Relaxed point defects in ZrNb2C2 (R-3m)

Each is one defect in a periodic cell, named by the atoms that it adds and removes. Nearby atoms may have rearranged, and its site needn't be the most stable one. Unless it was free, the lattice is the bulk crystal's, which may come from another functional.

One C vacancy (C23Nb24Zr12), relaxed in r2SCAN:
59
Lattice="4.8158 -8.3413 0 1.6053 6.4877 7.681 -9.6317 -5.5609 0" pbc="T T T"
Zr -3.214 -11.121 0.003
Zr -4.809 -8.337 -0.001
Zr 1.6 -8.338 0.003
Zr -9.628 -5.559 0.003
Zr -6.422 -5.564 0.003
Zr 3.21 -5.562 -0.001
Zr -4.812 -2.778 0.008
Zr -1.605 -2.787 0.003
Zr 1.604 -2.781 -0.001
C -4.813 -12.048 1.443
C -6.427 -9.272 1.441
C -0.009 -9.257 1.45
C -8.025 -6.485 1.443
C 1.596 -6.49 1.45
C -6.419 -3.706 1.442
C -3.205 -3.721 1.45
C -0.007 -3.714 1.45
C -1.601 -0.924 1.445
C -3.206 -9.256 1.454
C -4.803 -6.49 1.454
Nb -4.831 -10.202 2.597
Nb -6.435 -7.424 2.597
Nb -8.017 -4.628 2.602
Nb -4.799 -4.643 2.584
Nb 1.586 -4.645 2.583
Nb -3.206 -1.851 2.603
Nb -6.42 -1.835 2.584
Nb 0 -1.843 2.599
Nb -1.596 0.922 2.599
Nb -3.273 -7.45 2.655
Nb 0.059 -7.446 2.654
Nb -1.603 -4.567 2.654
Nb -1.602 -8.332 5.086
Nb -3.201 -5.563 5.086
Nb 0.006 -5.558 5.094
Nb 3.213 -5.555 5.072
Nb -4.818 -2.781 5.079
Nb -1.613 -2.784 5.057
Nb 1.611 -2.781 5.072
Nb 4.819 -2.779 5.068
Nb -3.218 -0.005 5.057
Nb -0.006 -0.004 5.084
Nb 3.214 -0.009 5.072
Nb 1.6 2.788 5.072
C -1.605 -6.488 6.24
C -3.211 -3.711 6.233
C -0.001 -3.692 6.248
C 3.212 -3.706 6.235
C -4.819 -0.925 6.233
C -1.606 -0.927 6.245
C 1.606 -0.927 6.236
C 4.818 -0.927 6.232
C -3.198 1.845 6.248
C 3.195 1.844 6.246
C 0 1.855 6.236
C 1.607 4.636 6.232
Zr 0.002 -1.89 7.643
Zr -1.636 0.947 7.643
Zr 1.63 0.941 7.643
